Relaxed point defects in Mo2Ni3Ge (P63/mmc)

Each is one defect in a periodic cell, named by the atoms that it adds and removes. Nearby atoms may have rearranged, and its site needn't be the most stable one. Unless it was free, the lattice is the bulk crystal's, which may come from another functional.

One interstitial C atom (CGe12Mo24Ni36, net moment 0.6 μB), relaxed in r2SCAN with the lattice free:
73
Lattice="-0.0262 -8.3044 0.0006 -7.1556 4.1295 0 0.0005 0.001 -15.1849" pbc="T T T"
Mo -0.043 -5.539 -14.678
Mo -2.414 -1.392 -14.681
Mo -4.79 2.75 -14.661
Ni -4.813 -1.425 -13.361
Ni -2.431 -5.591 -13.297
Ni -5.977 -3.464 -13.288
Ni -3.652 -3.456 -13.318
Ni -1.198 -3.449 -13.309
Ni -0.033 -1.434 -13.311
Ni -6.033 0.692 -13.31
Ni -3.57 0.703 -13.301
Ni -1.258 0.708 -13.314
Mo -0.027 -5.531 -11.914
Mo -2.407 -1.405 -11.907
Mo -4.797 2.72 -11.942
Ge -2.42 -4.189 -11.402
Ge -4.8 0.023 -11.41
Ge -0.079 -0.025 -11.425
Mo -4.751 -2.65 -11.078
Mo -0.078 -2.832 -10.923
Mo -2.392 1.367 -10.876
Ni -1.205 -4.947 -9.49
Ni -3.709 -4.843 -9.49
C -5.183 -3.682 -9.497
Ni -7.068 -2.817 -9.49
Ni -2.375 -2.758 -9.489
Ni -3.584 -0.76 -9.489
Ni -6.047 -0.705 -9.489
Ni -1.299 -0.705 -9.49
Ni -4.728 1.354 -9.488
Ni -6.124 3.132 -9.487
Mo -0.081 -2.836 -8.066
Mo -2.389 1.368 -8.114
Mo -4.755 -2.653 -7.915
Ge -2.422 -4.191 -7.577
Ge -4.799 0.021 -7.568
Ge -0.08 -0.028 -7.555
Mo -0.028 -5.534 -7.053
Mo -2.409 -1.408 -7.058
Mo -4.797 2.721 -7.024
Ni -2.432 -5.592 -5.68
Ni -5.978 -3.464 -5.691
Ni -3.653 -3.458 -5.663
Ni -1.199 -3.449 -5.67
Ni -0.034 -1.435 -5.667
Ni -6.036 0.691 -5.67
Ni -3.569 0.7 -5.678
Ni -1.258 0.707 -5.664
Ni -4.813 -1.426 -5.62
Mo -0.044 -5.54 -4.285
Mo -2.415 -1.393 -4.283
Mo -4.791 2.747 -4.305
Ge -2.425 -4.17 -3.779
Ge -4.801 0.003 -3.77
Ge -0.021 -0.002 -3.784
Mo -4.813 -2.786 -3.279
Mo -0.042 -2.773 -3.276
Mo -2.407 1.373 -3.277
Ni -0.045 -6.88 -1.896
Ni -3.662 -4.878 -1.896
Ni -1.198 -4.873 -1.896
Ni -2.423 -2.736 -1.897
Ni -6.037 -0.736 -1.897
Ni -3.573 -0.727 -1.896
Ni -1.257 -0.722 -1.896
Ni -4.8 1.417 -1.897
Ni -5.953 3.42 -1.897
Mo -4.813 -2.786 -0.527
Mo -0.041 -2.773 -0.531
Mo -2.407 1.373 -0.53
Ge -2.424 -4.17 -0.015
Ge -4.801 0.005 -0.024
Ge -0.021 -0.003 -0.009
